Relaxed structures: In0.1875Al0.8125As/GaAs on In0.1875Al0.8125As(001)

Each layer is strained to the substrate's lattice, and an alloy is one quasirandom cell.

A superlattice of the two layers (Al20As48Ga24In4), relaxed in r2SCAN:
96
Lattice="8.1232 0 0 0 8.1232 0 0 0 33.904" pbc="T T T"
Al 4.062 0 0.72
Al 4.062 4.062 0.723
In 0 0 0.769
Al 0 4.062 0.762
As 2.155 0 2.238
As 5.968 0 2.238
As 2.055 4.062 2.152
As 6.068 4.062 2.152
Al 2.085 2.047 3.586
Al 6.038 2.047 3.586
Al 2.085 6.076 3.586
Al 6.038 6.076 3.586
As 0 2.031 4.864
As 0 6.092 4.864
As 4.062 2.042 5.075
As 4.062 6.082 5.075
In 0 0 6.483
Al 4.062 0 6.489
In 0 4.062 6.484
Al 4.062 4.062 6.483
As 2.13 0 8.003
As 5.993 0 8.003
As 2.142 4.062 7.982
As 5.981 4.062 7.982
Al 2.081 2.043 9.378
Al 6.042 2.043 9.378
Al 2.081 6.08 9.378
Al 6.042 6.08 9.378
As 0 2.126 10.686
As 0 5.998 10.686
As 4.062 2.029 10.847
As 4.062 6.094 10.847
In 0 0 12.2
Al 4.062 0 12.249
Al 0 4.062 12.188
Al 4.062 4.062 12.242
As 2.017 4.062 13.625
As 6.106 4.062 13.625
As 2.117 0 13.723
As 6.006 0 13.723
Al 2.039 2.053 15.063
Al 6.084 2.053 15.063
Al 2.039 6.07 15.063
Al 6.084 6.07 15.063
As 0 2.035 16.443
As 0 6.088 16.443
As 4.062 2.055 16.464
As 4.062 6.069 16.464
Ga 0 0 17.842
Ga 4.062 0 17.84
Ga 0 4.062 17.853
Ga 4.062 4.062 17.884
As 2.031 0 19.241
As 6.093 0 19.241
As 2.024 4.062 19.26
As 6.1 4.062 19.26
Ga 2.028 2.027 20.646
Ga 6.095 2.027 20.646
Ga 2.028 6.096 20.646
Ga 6.095 6.096 20.646
As 0 2.028 22.042
As 4.062 2.03 22.038
As 0 6.095 22.042
As 4.062 6.094 22.038
Ga 0 0 23.435
Ga 4.062 0 23.433
Ga 0 4.062 23.434
Ga 4.062 4.062 23.433
As 2.03 0 24.828
As 6.093 0 24.828
As 2.031 4.062 24.831
As 6.092 4.062 24.831
Ga 2.03 2.028 26.225
Ga 6.094 2.028 26.225
Ga 2.03 6.095 26.225
Ga 6.094 6.095 26.225
As 0 2.028 27.623
As 4.062 2.022 27.615
As 0 6.095 27.623
As 4.062 6.101 27.615
Ga 0 0 29.025
Ga 4.062 0 29.027
Ga 0 4.062 29.015
Ga 4.062 4.062 28.989
As 2.029 0 30.427
As 6.094 0 30.427
As 2.047 4.062 30.389
As 6.077 4.062 30.389
Ga 2.043 2.048 31.804
Ga 6.08 2.048 31.804
Ga 2.043 6.075 31.804
Ga 6.08 6.075 31.804
As 4.062 2.033 33.228
As 0 2.126 33.172
As 0 5.997 33.172
As 4.062 6.09 33.228
